Relaxed crystal structures

NaVO(AsO4) (P21/c), relaxed in r2SCAN+U:
{"group": "P2_1/c", "cell": {"a": 6.661, "b": 8.719, "c": 7.157, "beta": 114.79}, "sites": [["Na", "4e", 0.2406, 0.081, 0.2242], ["V", "4e", 0.2567, 0.7385, 0.9755], ["As", "4e", 0.2487, 0.0642, 0.7472], ["O", "4e", 0.0509, 0.1761, 0.5747], ["O", "4e", 0.15, 0.545, 0.3863], ["O", "4e", 0.2476, 0.6863, 0.7506], ["O", "4e", 0.3691, 0.543, 0.1255], ["O", "4e", 0.4309, 0.191, 0.9076]]}

As2O5 (C2/c), relaxed in r2SCAN+U:
{"group": "C2/c", "cell": {"a": 12.118, "b": 5.451, "c": 5.164, "beta": 110.89}, "sites": [["As", "8f", 0.1382, 0.3287, 0.343], ["O", "4e", 0, 0.1767, 0.25], ["O", "8f", 0.1051, 0.4065, 0.9897], ["O", "8f", 0.296, 0.3963, 0.4061]]}

Sb2O5 (C2/c), relaxed in r2SCAN+U:
{"group": "C2/c", "cell": {"a": 12.697, "b": 4.807, "c": 5.447, "beta": 103.74}, "sites": [["Sb", "8f", 0.1381, 0.259, 0.2805], ["O", "4e", 0, 0.0809, 0.25], ["O", "8f", 0.1029, 0.4152, 0.951], ["O", "8f", 0.2974, 0.4209, 0.3765]]}

VO2 (C2/m), relaxed in r2SCAN+U:
{"group": "C2/m", "cell": {"a": 8.878, "b": 5.993, "c": 4.458, "beta": 90.48}, "sites": [["V", "4g", 0, 0.7396, 0], ["V", "4i", 0.2418, 0, 0.5134], ["O", "8j", 0.149, 0.2439, 0.2984], ["O", "4i", 0.4028, 0, 0.2021], ["O", "4i", 0.1044, 0, 0.8003]]}

VAsO4 (I41md), relaxed in r2SCAN+U:
{"group": "I4_1md", "cell": {"a": 6.286, "c": 5.944}, "sites": [["V", "4a", 0, 0, 0], ["As", "4a", 0, 0, 0.518], ["O", "8b", 0, 0.3072, 0.9903], ["O", "8b", 0, 0.3086, 0.5267]]}

V2AsO6 (Pc), relaxed in r2SCAN+U:
{"group": "Pc", "cell": {"a": 4.459, "b": 4.459, "c": 9.833, "beta": 116.69}, "sites": [["V", "2a", 0, 0.2449, 0], ["V", "2a", 0.3386, 0.2477, 0.33], ["As", "2a", 0.6731, 0.2529, 0.6659], ["O", "2a", 0.0252, 0.0649, 0.826], ["O", "2a", 0.324, 0.4405, 0.5077], ["O", "2a", 0.3837, 0.0439, 0.1644], ["O", "2a", 0.6487, 0.4426, 0.8266], ["O", "2a", 0.7163, 0.0494, 0.5103], ["O", "2a", 0.9623, 0.464, 0.1616]]}

V2AsO6 (P212121), relaxed in r2SCAN+U:
{"group": "P2_12_12_1", "cell": {"a": 4.758, "b": 8.849, "c": 9.467}, "sites": [["V", "4a", 0.1022, 0.1668, 0.3929], ["V", "4a", 0.1157, 0.508, 0.4044], ["As", "4a", 0.1118, 0.1593, 0.8085], ["O", "4a", 0.0827, 0.1557, 0.9838], ["O", "4a", 0.0866, 0.8376, 0.0177], ["O", "4a", 0.105, 0.5146, 0.0064], ["O", "4a", 0.2071, 0.6626, 0.7727], ["O", "4a", 0.214, 0.678, 0.2645], ["O", "4a", 0.2159, 0.9989, 0.252]]}

V2AsO6 (C2), relaxed in r2SCAN+U:
{"group": "C2", "cell": {"a": 14.388, "b": 8.256, "c": 4.443, "beta": 90.28}, "sites": [["V", "2a", 0, 0, 0], ["V", "2b", 0, 0.3357, 0.5], ["V", "4c", 0.1556, 0.7896, 0.4997], ["V", "4c", 0.1792, 0.465, 0.0015], ["As", "2a", 0, 0.6463, 0], ["As", "4c", 0.1648, 0.142, 0.503], ["O", "4c", 0.0509, 0.8057, 0.7768], ["O", "4c", 0.0562, 0.4877, 0.7798], ["O", "4c", 0.0603, 0.167, 0.7296], ["O", "4c", 0.1067, 0.6419, 0.2305], ["O", "4c", 0.1088, 0.9864, 0.2806], ["O", "4c", 0.1159, 0.3106, 0.2812], ["O", "4c", 0.2098, 0.9726, 0.7272], ["O", "4c", 0.2275, 0.6387, 0.7248], ["O", "4c", 0.2291, 0.2916, 0.726]]}
